Relaxed structures from a DFT study of a regular Si-O bond near the interface of SiO2 on Si(001)

They can include metastable forms and reference structures, such as a clean host or a free molecule. Learned potentials proposed many of the starting structures, and made any amorphous part.

A reaction's end (H8O87Si166), relaxed in r2SCAN:
261
Lattice="12.1738 0 0 0 12.1738 0 -0.3008 0.1299 29.8115" pbc="T T T"
O 0.965 8.332 0.002
O 5.975 6.069 0.104
Si 9.355 11.253 0.114
O 3.82 1.398 0.203
Si 2.46 8.955 0.404
Si 2.271 0.929 0.534
O 10.418 10.095 0.476
Si 4.487 5.556 0.642
Si 11.725 7.685 0.631
Si 7.113 10.566 0.629
Si 5.299 1.936 0.685
Si 11.911 3.912 0.727
Si 7.463 6.61 0.677
Si 9.564 3.288 0.892
O 9.875 0.308 1.014
Si 2.326 10.988 1.677
Si 3.518 7.344 1.822
Si 6.116 0.088 1.915
Si 1.118 2.436 1.942
Si 7.204 8.587 1.93
Si 10.907 9.438 1.922
Si 8.414 4.962 2.04
Si 12.1 5.872 1.978
Si 4.824 3.738 2.071
Si 9.662 1.399 2.218
Si 4.177 11.565 3.141
Si 5.325 8.01 3.239
Si 0.516 10.422 3.16
Si 2.919 3.141 3.312
Si 1.763 6.643 3.255
Si 9.039 9.095 3.328
Si 7.803 0.692 3.431
Si 11.584 1.784 3.444
Si 6.643 4.283 3.413
Si 10.249 5.556 3.385
Si 1.122 8.551 4.538
Si 3.542 1.22 4.559
Si 5.989 6.179 4.641
Si 4.75 9.806 4.624
Si 10.875 3.678 4.69
Si 2.361 4.918 4.718
Si 8.438 10.963 4.666
Si 12.123 12.111 4.719
Si 7.2 2.48 4.789
Si 9.649 7.344 4.757
Si 1.776 0.608 6.015
Si 5.326 1.832 6.02
Si 0.518 4.304 6.044
Si 4.197 5.527 6.036
Si 11.519 7.971 6.015
Si 2.927 9.156 5.968
Si 6.591 10.368 6.009
Si 10.258 11.556 6.043
Si 9.062 3.071 6.075
Si 7.798 6.736 6.057
Si 9.663 1.226 7.394
Si 1.137 2.452 7.365
Si 4.768 3.674 7.38
Si 8.423 4.901 7.409
Si 12.095 6.134 7.386
Si 3.56 7.352 7.373
Si 7.199 8.559 7.407
Si 10.873 9.754 7.415
Si 2.351 10.963 7.378
Si 5.978 12.192 7.377
Si 7.816 0.634 8.73
Si 11.488 1.852 8.74
Si 2.948 3.075 8.738
Si 10.264 5.52 8.744
Si 1.745 6.722 8.743
Si 4.163 11.57 8.745
Si 6.594 4.267 8.753
Si 5.381 7.934 8.762
Si 9.037 9.143 8.769
Si 0.524 10.388 8.755
Si -0.084 0.046 10.114
Si 3.551 1.242 10.091
Si 7.224 2.452 10.109
Si 10.889 3.689 10.1
Si 2.358 4.894 10.109
Si 5.977 6.087 10.126
Si 9.628 7.301 10.131
Si 1.115 8.541 10.091
Si 4.772 9.759 10.111
Si 8.427 10.994 10.099
Si 5.383 1.841 11.444
Si 2.939 9.129 11.443
Si 1.734 0.654 11.479
Si 9.055 3.095 11.459
Si 0.554 4.269 11.473
Si 4.158 5.488 11.512
Si 7.805 6.671 11.502
Si 11.469 7.917 11.456
Si 6.597 10.388 11.453
Si 10.251 11.621 11.458
Si 9.68 1.298 12.821
Si 4.794 3.635 12.846
Si -0.052 6.092 12.813
Si 7.17 8.54 12.779
Si 10.82 9.756 12.767
Si 2.318 10.952 12.765
Si 5.983 12.212 12.82
Si 1.171 2.473 12.893
Si 8.434 4.854 12.911
Si 3.523 7.335 12.852
Si 7.821 0.739 14.141
Si 8.97 9.184 14.111
Si 0.487 10.315 14.09
Si 4.127 11.541 14.127
Si 11.487 1.905 14.231
Si 10.336 5.493 14.192
Si 1.727 6.679 14.244
Si 5.365 7.967 14.168
Si 3.038 2.997 14.281
Si 6.567 4.226 14.273
Si 9.681 7.382 15.431
Si 8.366 11.061 15.419
Si -0.112 12.141 15.427
Si 5.974 6.16 15.506
Si 1.037 8.526 15.549
Si 4.754 9.769 15.547
Si 3.577 1.087 15.626
Si 2.49 4.871 15.594
Si 7.132 2.381 15.72
Si 10.921 3.718 15.669
Si 7.934 6.562 16.7
Si 6.433 10.923 16.746
Si 10.272 11.403 16.727
Si 1.766 0.086 16.813
Si 2.809 9.331 16.819
Si 8.865 3.512 16.878
Si 11.232 8.418 16.858
Si 5.532 1.041 16.985
Si 0.692 4.34 16.965
Si 4.291 5.545 17.003
O 8.266 5.025 17.161
O 10.723 9.915 17.252
O 2.31 10.801 17.327
H 4.787 4.328 17.714
O 0.512 5.803 17.658
H 10.021 0.098 17.907
O 7.868 7.56 18.017
O 6.916 10.142 18.125
O 1.269 0.744 18.217
O 1.047 3.33 18.203
O 3.031 8.388 18.157
O 11.273 7.755 18.347
O 9.153 2.97 18.402
Si 4.127 7.275 18.625
O 10.502 5.162 18.755
Si 6.998 8.683 18.811
Si 11.672 6.274 18.853
O 5.505 8.092 18.897
Si 1.592 2.076 19.057
Si 4.622 1.339 19.194
O 3.205 2.174 19.248
Si 9.672 4.018 19.537
H 9.095 7.052 19.748
O 4.354 12.009 19.787
O 3.757 6.688 20.118
O 5.647 2.124 20.177
O 0.344 6.304 20.212
O 7.73 8.871 20.237
O 8.42 4.613 20.351
O 9.779 6.986 20.424
O 0.797 1.951 20.464
O 10.707 3.305 20.512
H 10.055 7.894 20.567
H 2.182 10.962 20.595
O 6.13 5.757 20.763
H 2.526 7.749 20.992
Si 3.505 11.383 21.045
O 8.037 1.502 21.088
O 8.654 11.167 21.135
O 10.619 0.797 21.183
Si 11.547 2.138 21.207
Si 4.756 6.353 21.378
Si 6.574 2.046 21.5
Si 7.326 4.933 21.478
Si 8.109 9.713 21.572
Si 9.11 0.44 21.669
Si 0.604 6.934 21.671
O 1.873 7.928 21.68
O 4.3 10.126 21.682
O 6.746 3.543 22.085
O 3.371 0.36 22.181
O 5.088 7.702 22.192
O 11.532 7.817 22.167
O 4.069 5.228 22.306
O 9.293 9.057 22.437
O 6.775 9.778 22.462
O 5.879 1.1 22.633
O 0.782 5.655 22.648
Si 5.256 9.249 22.627
O 11.795 2.622 22.731
O 7.831 5.834 22.726
Si 4.348 1.144 23.197
O 3.897 2.69 23.173
O 10.023 4.58 23.203
Si 10.457 8.294 23.249
O 9.016 0.525 23.284
Si 3.909 4.239 23.579
Si 9.002 5.668 23.829
Si 11.028 3.498 23.857
O 9.784 7.062 24.063
Si 1.091 5.306 24.184
O 4.943 9.411 24.215
O 2.5 4.55 24.292
O 11.253 9.237 24.296
O 11.286 0.224 24.486
Si 9.841 0.933 24.604
O 4.24 0.449 24.665
O 10.101 2.521 24.749
O -0.048 4.289 24.745
O 5.075 4.499 24.68
O 1.11 6.675 25.03
O 1.686 11.981 24.98
O 4.808 7.037 25.136
O 8.418 5.151 25.242
Si 5.425 8.493 25.467
O 7.054 8.501 25.612
Si 0.214 12.165 25.633
Si 3.088 12.275 25.753
O 9.044 0.452 25.901
Si 4.964 5.605 25.861
Si 11.165 9.411 25.908
O 9.575 9.432 26.179
O -0.256 10.783 26.375
Si 1.117 7.387 26.478
O 2.259 8.536 26.485
O 0.316 1.344 26.561
O 2.914 1.398 26.72
Si 7.778 5.086 26.719
O 6.304 5.744 26.742
O 11.867 8.151 26.667
Si 8.044 9.27 26.651
O 3.334 11.008 26.722
O 3.702 5.233 26.778
O 7.427 10.76 26.828
O 4.814 8.954 26.898
O 7.493 3.56 27.162
Si 8.257 12.102 27.188
Si 3.322 9.483 27.252
Si 1.566 1.938 27.451
O 1.758 3.556 27.613
O 1.405 6.217 27.582
O 8.75 5.89 27.743
O 7.252 1.048 27.756
Si 2.489 5.01 27.811
O 8.115 8.469 28.052
Si 7.287 2.534 28.39
O 9.307 11.736 28.361
Si 8.729 7.152 28.794
O 3.006 9.39 28.839
O 1.279 1.212 28.874
H -0.164 4.281 29.128
O 5.892 2.642 29.228
H 6.024 10.481 29.197
O 8.56 2.802 29.343
O 3.157 5.158 29.281
O 10.259 7.44 29.318

A reaction's end (H8O87Si166), relaxed in r2SCAN:
261
Lattice="12.1738 0 0 0 12.1738 0 -0.3008 0.1299 29.8115" pbc="T T T"
O 5.981 6.073 0.097
Si 9.367 11.249 0.108
O 3.806 1.395 0.211
Si 2.471 8.946 0.384
Si 2.257 0.923 0.531
O 10.415 10.075 0.463
Si 4.499 5.547 0.643
Si 11.742 7.673 0.633
Si 7.118 10.572 0.621
Si 5.285 1.92 0.699
Si 11.905 3.914 0.712
Si 7.467 6.625 0.669
Si 9.557 3.28 0.875
O 9.897 0.291 1.023
Si 2.325 10.982 1.664
Si 3.523 7.342 1.811
Si 6.113 0.082 1.918
Si 1.113 2.443 1.932
Si 7.205 8.597 1.925
Si 10.91 9.432 1.913
Si 8.417 4.967 2.023
Si 12.108 5.866 1.98
Si 4.831 3.737 2.074
Si 9.663 1.4 2.209
Si 0.513 10.428 3.147
Si 4.169 11.568 3.134
Si 1.768 6.652 3.25
Si 5.324 8.02 3.23
Si 2.915 3.153 3.301
Si 9.04 9.105 3.322
Si 7.802 0.702 3.423
Si 11.579 1.802 3.438
Si 6.649 4.296 3.408
Si 10.246 5.566 3.376
Si 3.539 1.233 4.545
Si 1.118 8.563 4.529
Si 5.99 6.193 4.634
Si 4.744 9.815 4.617
Si 10.873 3.696 4.685
Si 2.364 4.931 4.712
Si 8.436 10.975 4.658
Si 12.118 12.125 4.702
Si 7.204 2.494 4.781
Si 9.646 7.355 4.75
Si 1.767 0.633 5.995
Si 5.323 1.852 6.003
Si 0.517 4.331 6.034
Si 4.197 5.546 6.03
Si 11.514 7.991 6.008
Si 2.918 9.176 5.96
Si 6.584 10.386 5.997
Si 10.253 11.579 6.031
Si 9.06 3.093 6.069
Si 7.793 6.757 6.053
Si 1.137 2.48 7.349
Si 5.97 0.04 7.362
Si 9.66 1.251 7.384
Si 4.768 3.691 7.368
Si 8.419 4.924 7.404
Si 12.093 6.158 7.382
Si 3.555 7.375 7.365
Si 7.191 8.584 7.401
Si 10.866 9.78 7.404
Si 2.337 10.994 7.356
Si 7.806 0.663 8.713
Si 11.486 1.891 8.72
Si 2.947 3.1 8.728
Si 6.587 4.293 8.745
Si 10.258 5.55 8.738
Si 1.743 6.751 8.739
Si 0.515 10.428 8.74
Si 4.142 11.611 8.721
Si 5.368 7.97 8.757
Si 9.027 9.18 8.761
Si -0.086 0.095 10.096
Si 3.543 1.272 10.09
Si 7.211 2.476 10.1
Si 10.884 3.718 10.091
Si 2.365 4.919 10.1
Si 5.964 6.117 10.112
Si 9.619 7.338 10.117
Si 1.109 8.583 10.071
Si 4.743 9.811 10.086
Si 8.42 11.037 10.091
Si 5.37 1.883 11.448
Si 9.043 3.118 11.441
Si 11.463 7.969 11.432
Si 2.921 9.175 11.434
Si 6.557 10.466 11.418
Si 10.251 11.689 11.439
Si 1.723 0.689 11.48
Si 0.558 4.296 11.455
Si 4.156 5.52 11.516
Si 7.788 6.713 11.478
Si 7.106 8.606 12.703
Si 10.827 9.827 12.73
Si 5.98 0.1 12.84
Si 9.672 1.345 12.838
Si -0.041 6.137 12.766
Si 3.507 7.379 12.836
Si 2.303 10.99 12.776
Si 1.167 2.51 12.895
Si 4.786 3.669 12.866
Si 8.414 4.88 12.871
Si 8.899 9.321 13.968
Si 10.331 5.529 14.095
Si 5.343 8.027 14.144
Si 0.473 10.349 14.115
Si 4.115 11.594 14.132
Si 7.817 0.818 14.188
Si 11.488 1.954 14.245
Si 1.717 6.714 14.23
Si 3.018 3.043 14.303
Si 6.578 4.258 14.283
Si 9.596 7.479 15.147
Si 8.335 11.103 15.426
Si 5.937 6.203 15.463
Si 4.732 9.817 15.545
Si -0.119 12.184 15.455
Si 3.572 1.133 15.643
Si 10.952 3.822 15.638
Si 2.466 4.928 15.614
Si 1.038 8.532 15.575
Si 7.186 2.473 15.809
Si 7.928 6.681 16.531
Si 11.105 8.435 16.621
Si 10.253 11.41 16.728
Si 1.765 0.124 16.845
Si 6.402 10.966 16.775
Si 8.966 3.696 16.924
Si 2.814 9.36 16.861
Si 5.534 1.106 17.003
Si 0.672 4.452 17.017
Si 4.288 5.589 16.992
O 8.386 5.222 17.11
O 10.686 9.895 17.207
O 2.298 10.831 17.349
H 4.796 4.349 17.655
O 0.461 5.888 17.731
O 7.945 7.743 17.802
O 10.697 7.428 17.905
H 10.001 12.239 17.937
O 1.275 0.795 18.243
O 1.015 3.378 18.2
H 9.764 7.469 18.186
O 3.138 8.453 18.198
O 6.831 10.191 18.177
O 9.422 3.342 18.45
Si 4.171 7.272 18.663
Si 7.049 8.699 18.77
O 5.614 7.988 18.92
Si 11.908 6.566 19.045
Si 1.577 2.143 19.073
Si 4.602 1.394 19.205
O 0.254 8.154 19.199
O 3.194 2.244 19.255
O 10.534 5.678 19.405
Si 9.783 4.305 19.726
H 1.088 8.255 19.67
O 4.322 12.053 19.769
O 3.765 6.632 20.103
O 7.894 8.805 20.139
O 5.63 2.15 20.208
O 0.649 5.994 20.323
O 0.792 2.016 20.484
O 8.402 4.678 20.46
O 10.727 3.406 20.644
H 2.223 10.894 20.611
O 6.045 5.653 20.896
O 8.012 1.4 21.03
Si 3.536 11.377 21.038
O 8.774 11.095 21.124
O 10.625 0.844 21.163
Si 11.551 2.188 21.251
Si 4.666 6.323 21.424
Si 6.587 1.989 21.506
Si 8.226 9.624 21.5
Si 9.136 0.404 21.636
Si 7.285 4.891 21.58
O 4.388 10.154 21.664
Si 0.654 6.623 21.786
O 1.876 7.696 21.959
O 11.443 7.396 22.139
O 3.36 0.338 22.185
O 6.806 3.452 22.159
O 5.058 7.686 22.192
O 3.946 5.247 22.403
O 9.377 8.924 22.367
O 6.865 9.671 22.36
O 5.889 1.013 22.611
Si 5.329 9.224 22.58
H 1.773 8.328 22.675
O 11.799 2.573 22.807
O 0.81 5.361 22.775
O 7.808 5.787 22.826
Si 4.367 1.105 23.189
O 3.968 2.664 23.158
Si 10.486 8.121 23.2
O 9.01 0.499 23.25
O 10.056 4.568 23.287
Si 3.905 4.192 23.633
Si 11.023 3.444 23.932
Si 8.994 5.619 23.91
O 9.737 7.032 24.144
O 11.364 9.076 24.192
O 5.025 9.411 24.173
Si 1.114 5.116 24.324
O 2.518 4.354 24.447
O 11.27 0.188 24.466
Si 9.817 0.886 24.586
O 4.257 0.419 24.66
O 5.093 4.489 24.704
O 10.05 2.47 24.773
O -0.062 4.159 24.904
O 1.695 11.984 24.918
O 1.159 6.55 25.064
O 4.827 7.03 25.128
O 8.434 5.078 25.314
Si 5.461 8.485 25.436
O 7.087 8.463 25.583
Si 0.224 12.128 25.585
Si 3.085 12.25 25.725
Si 11.212 9.332 25.8
O 9.022 0.39 25.876
Si 4.979 5.607 25.874
O 9.615 9.412 26.041
O -0.203 10.7 26.268
O 0.322 1.284 26.548
Si 1.134 7.32 26.488
O 2.278 8.469 26.469
O 11.88 8.088 26.619
Si 8.108 9.228 26.59
O 2.915 1.359 26.709
O 3.291 10.966 26.681
Si 7.765 5.039 26.771
O 3.713 5.255 26.798
O 6.313 5.748 26.765
O 7.467 10.698 26.831
O 4.831 8.961 26.857
O 7.434 3.516 27.179
Si 3.327 9.446 27.223
Si 8.263 12.06 27.184
Si 1.567 1.902 27.436
O 1.778 3.523 27.6
O 1.405 6.179 27.623
O 7.248 0.996 27.758
Si 2.504 4.977 27.824
O 8.748 5.806 27.812
O 8.222 8.421 27.98
Si 7.269 2.481 28.398
O 9.328 11.732 28.356
Si 8.759 7.121 28.795
O 3.015 9.364 28.812
O 1.273 1.196 28.867
H -0.163 4.291 29.117
O 5.88 2.596 29.236
H 6.032 10.484 29.188
O 8.549 2.766 29.339
O 3.172 5.113 29.294
O 10.286 7.4 29.323
O 0.673 8.455 29.803

A reaction's end (H8O87Si166), relaxed in r2SCAN:
261
Lattice="12.1738 0 0 0 12.1738 0 -0.3008 0.1299 29.8115" pbc="T T T"
O 5.986 6.065 0.101
Si 9.368 11.249 0.116
O 3.821 1.389 0.21
Si 2.467 8.95 0.4
Si 2.271 0.924 0.538
O 10.431 10.09 0.476
Si 4.497 5.549 0.636
Si 11.732 7.676 0.623
Si 7.125 10.565 0.632
Si 5.298 1.924 0.702
Si 11.921 3.908 0.728
Si 7.473 6.611 0.672
Si 9.573 3.284 0.892
O 9.892 0.305 1.013
Si 2.334 10.982 1.679
Si 3.53 7.34 1.817
Si 6.126 0.081 1.925
Si 1.128 2.435 1.948
Si 7.218 8.586 1.93
Si 10.92 9.43 1.921
Si 8.428 4.964 2.037
Si 12.113 5.869 1.976
Si 4.832 3.738 2.074
Si 9.675 1.396 2.219
Si 4.185 11.562 3.146
Si 5.338 8.01 3.236
Si 0.527 10.417 3.162
Si 2.93 3.142 3.317
Si 1.777 6.642 3.253
Si 9.053 9.094 3.329
Si 7.817 0.691 3.433
Si 11.596 1.784 3.449
Si 6.656 4.285 3.411
Si 10.263 5.556 3.384
Si 1.141 8.551 4.54
Si 3.559 1.222 4.562
Si 6.008 6.182 4.639
Si 4.767 9.806 4.627
Si 10.893 3.681 4.692
Si 2.378 4.922 4.72
Si 8.457 10.964 4.667
Si -0.033 12.111 4.722
Si 7.219 2.484 4.788
Si 9.669 7.346 4.757
Si 1.795 0.61 6.019
Si 5.345 1.839 6.02
Si 0.537 4.309 6.046
Si 4.217 5.535 6.035
Si 11.538 7.974 6.017
Si 2.946 9.159 5.972
Si 6.61 10.373 6.009
Si 10.275 11.56 6.046
Si 9.08 3.076 6.077
Si 7.817 6.739 6.055
Si 9.684 1.234 7.398
Si 1.161 2.458 7.368
Si 4.795 3.685 7.379
Si 8.447 4.907 7.41
Si -0.057 6.139 7.389
Si 3.584 7.357 7.378
Si 7.223 8.563 7.405
Si 10.896 9.76 7.416
Si 2.377 10.968 7.383
Si 6.002 12.2 7.377
Si 7.835 0.648 8.735
Si 11.51 1.862 8.742
Si 2.976 3.087 8.737
Si 10.287 5.525 8.747
Si 1.769 6.729 8.746
Si 6.619 4.279 8.757
Si 5.409 7.942 8.764
Si 9.06 9.148 8.768
Si 0.547 10.398 8.757
Si 4.193 11.576 8.75
Si -0.056 0.06 10.115
Si 3.589 1.257 10.087
Si 7.25 2.471 10.12
Si 10.914 3.697 10.108
Si 2.385 4.903 10.112
Si 6.01 6.1 10.132
Si 9.656 7.309 10.132
Si 1.139 8.552 10.091
Si 4.813 9.767 10.118
Si 8.451 11.004 10.093
Si 2.969 9.143 11.434
Si 10.271 11.633 11.447
Si 1.77 0.681 11.469
Si 5.412 1.853 11.456
Si 9.082 3.112 11.475
Si 0.58 4.283 11.478
Si 4.188 5.502 11.511
Si 7.839 6.684 11.511
Si 11.496 7.927 11.458
Si 6.641 10.393 11.468
Si 2.366 10.983 12.742
Si 9.699 1.299 12.822
Si -0.022 6.105 12.821
Si 3.55 7.352 12.844
Si 7.237 8.552 12.805
Si 10.846 9.775 12.754
Si 6.034 12.226 12.831
Si 1.198 2.487 12.898
Si 4.808 3.65 12.853
Si 8.473 4.878 12.93
Si 0.525 10.358 14.038
Si 5.397 7.985 14.148
Si 4.168 11.57 14.117
Si 7.867 0.734 14.18
Si 11.508 1.896 14.22
Si 10.375 5.529 14.222
Si 1.754 6.721 14.246
Si 9.047 9.185 14.155
Si 3.048 3.037 14.303
Si 6.592 4.223 14.267
Si -0.073 12.142 15.414
Si 5.983 6.165 15.47
Si 9.834 7.435 15.513
Si 1.065 8.606 15.493
Si 4.837 9.805 15.527
Si 8.442 11.06 15.472
Si 3.615 1.115 15.618
Si 10.921 3.694 15.647
Si 2.468 4.914 15.629
Si 7.155 2.39 15.739
Si 7.967 6.579 16.602
Si 2.877 9.394 16.736
Si 1.805 0.121 16.79
Si 6.491 10.935 16.778
Si 10.355 11.419 16.782
Si 8.883 3.535 16.889
Si 5.551 1.05 17.005
Si 0.625 4.366 16.969
Si 4.316 5.556 17
O 8.315 5.063 17.119
Si 11.414 8.492 17.104
O 2.369 10.842 17.316
O 10.837 9.983 17.421
O 0.243 5.833 17.569
H 4.809 4.338 17.711
H 10.099 0.189 17.902
O 7.847 7.559 17.945
O 3.06 8.398 18.081
O 1.272 0.818 18.163
O 1.043 3.424 18.246
O 6.922 10.134 18.168
H 1.303 8.078 18.259
O 9.152 3.036 18.426
H 9.496 7.427 18.446
O 0.344 8.114 18.41
O 10.45 7.634 18.514
Si 4.144 7.283 18.62
Si 7.019 8.657 18.817
Si 11.609 6.42 18.869
O 5.518 8.086 18.937
O 10.45 5.267 19.005
Si 1.576 2.125 19.051
Si 4.601 1.349 19.206
O 3.191 2.201 19.26
Si 9.633 4.048 19.612
O 4.315 12.02 19.799
O 3.695 6.721 20.103
O 5.638 2.117 20.191
O 0.285 6.289 20.225
O 7.83 8.767 20.209
O 0.758 1.959 20.443
O 8.364 4.637 20.406
O 10.617 3.25 20.571
H 2.104 11.029 20.567
O 6.041 5.717 20.8
Si 3.436 11.397 21.04
O 8.021 1.454 21.104
H 2.384 7.888 21.086
O 8.68 11.114 21.108
O 10.62 0.755 21.217
Si 11.522 2.115 21.222
Si 4.667 6.348 21.378
Si 6.562 2.014 21.516
Si 7.251 4.917 21.517
Si 8.091 9.672 21.535
Si 9.103 0.388 21.672
Si 0.485 6.925 21.686
O 1.692 7.996 21.747
O 4.161 10.094 21.67
O 6.722 3.508 22.121
O 11.293 7.678 22.083
O 3.332 0.356 22.195
O 5.009 7.693 22.19
O 3.953 5.234 22.3
O 6.676 9.803 22.285
O 9.15 9.026 22.549
O 5.855 1.064 22.634
Si 5.189 9.253 22.577
O 11.792 2.62 22.738
O 0.728 5.665 22.671
O 7.775 5.833 22.749
Si 4.326 1.133 23.199
O 3.888 2.682 23.158
O 9.974 4.57 23.191
O 8.987 0.453 23.288
Si 10.359 8.242 23.255
Si 3.847 4.229 23.569
Si 10.985 3.488 23.845
Si 8.947 5.636 23.851
O 9.718 7.028 24.124
Si 1.043 5.285 24.199
O 4.959 9.43 24.179
O 2.43 4.486 24.288
O 11.256 9.157 24.25
O 11.274 0.228 24.473
Si 9.815 0.907 24.592
O 4.23 0.448 24.671
O 10.045 2.501 24.711
O 5.021 4.52 24.653
O -0.117 4.29 24.756
O 1.677 11.996 24.959
O 1.111 6.643 25.055
O 4.796 7.055 25.117
O 8.371 5.084 25.248
Si 5.421 8.51 25.438
O 7.048 8.503 25.592
Si 0.204 12.161 25.614
Si 4.931 5.62 25.84
Si 3.071 12.277 25.75
O 9.041 0.444 25.908
Si 11.163 9.384 25.861
O 9.571 9.434 26.124
O -0.254 10.756 26.32
Si 1.104 7.373 26.494
O 2.248 8.519 26.495
O 0.302 1.325 26.567
Si 8.05 9.264 26.626
O 2.901 1.398 26.719
Si 7.739 5.065 26.728
O 6.268 5.734 26.729
O 11.852 8.138 26.655
O 3.295 11.005 26.718
O 3.66 5.259 26.751
O 7.43 10.749 26.828
O 4.806 8.976 26.866
O 7.452 3.546 27.183
Si 3.311 9.479 27.245
Si 8.258 12.09 27.195
Si 1.552 1.932 27.452
O 1.746 3.553 27.61
O 1.381 6.213 27.613
O 8.723 5.875 27.736
O 7.255 1.031 27.774
Si 2.475 5.008 27.811
O 8.141 8.46 28.023
Si 7.282 2.517 28.408
O 9.316 11.724 28.361
Si 8.734 7.144 28.781
O 3.016 9.384 28.835
O 1.276 1.212 28.881
H -0.154 4.275 29.13
O 5.893 2.624 29.249
H 6.038 10.481 29.2
O 8.565 2.796 29.346
O 3.174 5.147 29.268
O 10.265 7.423 29.31
O 0.671 8.458 29.807
